Relaxed surfaces of Mg7Pt23Au4 (Cmmm)

Miller indices refer to the conventional cell with roughly a = 3.9 Å, b = 67.7 Å, c = 3.9 Å. A slab's termination, or an adsorbate's site, needn't be the most stable one. Unless it was free, the lattice is the bulk crystal's, which may come from another functional.

A (010) slab with Au4 beyond the crystal's formula (8 Au, 7 Mg and 23 Pt atoms), relaxed in r2SCAN:
38
Lattice="3.9436 0 0 0 3.9468 0 0 0 50.2755" pbc="T T F"
Au 1.972 0 7.159
Au 0 1.973 7.16
Au 0 0 9.336
Au 1.972 1.973 9.366
Pt 1.972 0 11.476
Pt 0 1.973 11.475
Mg 0 0 13.407
Pt 1.972 1.973 13.411
Pt 1.972 0 15.362
Pt 0 1.973 15.361
Mg 0 0 17.321
Pt 1.972 1.973 17.312
Pt 1.972 0 19.271
Pt 0 1.973 19.271
Mg 0 0 21.226
Pt 1.972 1.973 21.229
Pt 1.972 0 23.183
Pt 0 1.973 23.183
Mg 0 0 25.138
Pt 1.972 1.973 25.138
Pt 1.972 0 27.092
Pt 0 1.973 27.092
Mg 0 0 29.049
Pt 1.972 1.973 29.047
Pt 1.972 0 31.004
Pt 0 1.973 31.005
Mg 0 0 32.955
Pt 1.972 1.973 32.964
Pt 1.972 0 34.913
Pt 0 1.973 34.915
Mg 0 0 36.868
Pt 1.972 1.973 36.865
Pt 1.972 0 38.8
Pt 0 1.973 38.8
Au 0 0 40.939
Au 1.972 1.973 40.91
Au 1.972 0 43.116
Au 0 1.973 43.115

A (010) slab with Au4Mg7Pt19 beyond the crystal's formula (8 Au, 14 Mg and 42 Pt atoms), relaxed in r2SCAN:
64
Lattice="3.9436 0 0 0 3.9468 0 0 0 75.3688" pbc="T T F"
Au 1.972 1.973 7.05
Au 0 0 7.051
Mg 1.972 0 9.142
Pt 0 1.973 9.06
Pt 0 0 11.057
Pt 1.972 1.973 11.057
Mg 1.972 0 12.999
Pt 0 1.973 12.996
Pt 0 0 14.945
Pt 1.972 1.973 14.945
Mg 1.972 0 16.902
Pt 0 1.973 16.906
Pt 0 0 18.862
Pt 1.972 1.973 18.862
Mg 1.972 0 20.816
Pt 0 1.973 20.817
Pt 0 0 22.77
Pt 1.972 1.973 22.771
Mg 1.972 0 24.727
Pt 0 1.973 24.724
Pt 0 0 26.681
Pt 1.972 1.973 26.681
Mg 1.972 0 28.631
Pt 0 1.973 28.639
Pt 0 0 30.587
Pt 1.972 1.973 30.586
Mg 1.972 0 32.538
Pt 0 1.973 32.535
Pt 0 0 34.477
Pt 1.972 1.973 34.465
Au 1.972 0 36.601
Au 0 1.973 36.57
Au 0 0 38.768
Au 1.972 1.973 38.798
Pt 1.972 0 40.892
Pt 0 1.973 40.904
Mg 0 0 42.831
Pt 1.972 1.973 42.833
Pt 1.972 0 44.782
Pt 0 1.973 44.783
Mg 0 0 46.738
Pt 1.972 1.973 46.73
Pt 1.972 0 48.687
Pt 0 1.973 48.688
Mg 0 0 50.641
Pt 1.972 1.973 50.645
Pt 1.972 0 52.598
Pt 0 1.973 52.598
Mg 0 0 54.553
Pt 1.972 1.973 54.552
Pt 1.972 0 56.507
Pt 0 1.973 56.507
Mg 0 0 58.467
Pt 1.972 1.973 58.463
Pt 1.972 0 60.424
Pt 0 1.973 60.424
Mg 0 0 62.37
Pt 1.972 1.973 62.373
Pt 1.972 0 64.311
Pt 0 1.973 64.312
Mg 0 0 66.226
Pt 1.972 1.973 66.309
Au 1.972 0 68.318
Au 0 1.973 68.319

A (010) slab (4 Au, 7 Mg and 23 Pt atoms), relaxed in r2SCAN:
34
Lattice="3.9436 0 0 0 3.9468 0 0 0 45.8825" pbc="T T F"
Au 0 0 7.138
Au 1.972 1.973 7.195
Pt 1.972 0 9.285
Pt 0 1.973 9.286
Mg 0 0 11.193
Pt 1.972 1.973 11.225
Pt 1.972 0 13.16
Pt 0 1.973 13.159
Mg 0 0 15.117
Pt 1.972 1.973 15.112
Pt 1.972 0 17.073
Pt 0 1.973 17.073
Mg 0 0 19.029
Pt 1.972 1.973 19.032
Pt 1.972 0 20.988
Pt 0 1.973 20.988
Mg 0 0 22.941
Pt 1.972 1.973 22.941
Pt 1.972 0 24.895
Pt 0 1.973 24.895
Mg 0 0 26.854
Pt 1.972 1.973 26.85
Pt 1.972 0 28.81
Pt 0 1.973 28.81
Mg 0 0 30.765
Pt 1.972 1.973 30.77
Pt 1.972 0 32.723
Pt 0 1.973 32.723
Mg 0 0 34.689
Pt 1.972 1.973 34.658
Pt 1.972 0 36.598
Pt 0 1.973 36.597
Au 0 0 38.744
Au 1.972 1.973 38.688

A (010) slab with Au4Mg3Pt7 beyond the crystal's formula (8 Au, 10 Mg and 30 Pt atoms), relaxed in r2SCAN:
48
Lattice="3.9436 0 0 0 3.9468 0 0 0 59.7788" pbc="T T F"
Au 0 0 7.07
Au 1.972 1.973 7.069
Pt 0 1.973 9.08
Mg 1.972 0 9.163
Pt 0 0 11.078
Pt 1.972 1.973 11.078
Mg 1.972 0 13.019
Pt 0 1.973 13.015
Pt 0 0 14.964
Pt 1.972 1.973 14.964
Mg 1.972 0 16.925
Pt 0 1.973 16.925
Pt 0 0 18.885
Pt 1.972 1.973 18.885
Mg 1.972 0 20.834
Pt 0 1.973 20.844
Pt 0 0 22.791
Pt 1.972 1.973 22.789
Mg 1.972 0 24.742
Pt 0 1.973 24.74
Pt 0 0 26.68
Pt 1.972 1.973 26.669
Au 1.972 0 28.806
Au 0 1.973 28.775
Au 0 0 30.973
Au 1.972 1.973 31.004
Pt 1.972 0 33.098
Pt 0 1.973 33.11
Mg 0 0 35.037
Pt 1.972 1.973 35.039
Pt 1.972 0 36.988
Pt 0 1.973 36.99
Mg 0 0 38.945
Pt 1.972 1.973 38.935
Pt 1.972 0 40.894
Pt 0 1.973 40.894
Mg 0 0 42.854
Pt 1.972 1.973 42.854
Pt 1.972 0 44.814
Pt 0 1.973 44.814
Mg 0 0 46.76
Pt 1.972 1.973 46.763
Pt 1.972 0 48.701
Pt 0 1.973 48.701
Mg 0 0 50.616
Pt 1.972 1.973 50.699
Au 1.972 0 52.709
Au 0 1.973 52.71

A (010) slab with Au3Mg8Pt23 beyond the crystal's formula (7 Au, 15 Mg and 46 Pt atoms), relaxed in r2SCAN:
68
Lattice="3.9468 0 0 0 7.8872 0 0 0 45.8825" pbc="T T F"
Au 0 0 7.141
Au 0 3.944 7.141
Au 1.973 1.972 7.198
Au 1.973 5.915 7.198
Pt 1.973 0 9.289
Pt 0 1.972 9.288
Pt 1.973 3.944 9.289
Pt 0 5.915 9.288
Mg 0 0 11.197
Pt 1.973 1.972 11.228
Mg 0 3.944 11.197
Pt 1.973 5.915 11.228
Pt 1.973 0 13.162
Pt 0 1.972 13.163
Pt 1.973 3.944 13.163
Pt 0 5.915 13.163
Mg 0 0 15.121
Pt 1.973 1.972 15.116
Mg 0 3.944 15.121
Pt 1.973 5.915 15.116
Pt 1.973 0 17.076
Pt 0 1.972 17.076
Pt 1.973 3.944 17.076
Pt 0 5.915 17.076
Mg 0 0 19.032
Pt 1.973 1.972 19.036
Mg 0 3.944 19.032
Pt 1.973 5.915 19.036
Pt 1.973 0 20.991
Pt 0 1.972 20.991
Pt 1.973 3.944 20.991
Pt 0 5.915 20.991
Mg 0 0 22.945
Pt 1.973 1.972 22.944
Mg 0 3.944 22.945
Pt 1.973 5.916 22.944
Pt 1.973 0 24.898
Pt 0 1.972 24.898
Pt 1.973 3.944 24.898
Pt 0 5.915 24.898
Mg 0 0 26.858
Pt 1.973 1.971 26.854
Mg 0 3.944 26.857
Pt 1.973 5.916 26.854
Pt 1.973 0 28.815
Pt 0 1.973 28.814
Pt 1.973 3.944 28.814
Pt 0 5.915 28.814
Mg 0 0 30.772
Pt 1.973 1.969 30.771
Mg 0 3.944 30.77
Pt 1.973 5.918 30.771
Pt 1.973 0 32.73
Pt 0 1.97 32.725
Pt 1.973 3.944 32.718
Pt 0 5.917 32.725
Mg 0 0 34.693
Pt 1.973 1.96 34.666
Mg 0 3.944 34.667
Pt 1.973 5.927 34.666
Pt 1.973 0 36.649
Pt 0 1.977 36.606
Pt 1.973 3.944 36.573
Pt 0 5.91 36.606
Mg 0 0 38.578
Au 1.973 1.997 38.636
Au 1.973 5.891 38.636
Au 0 3.944 38.788
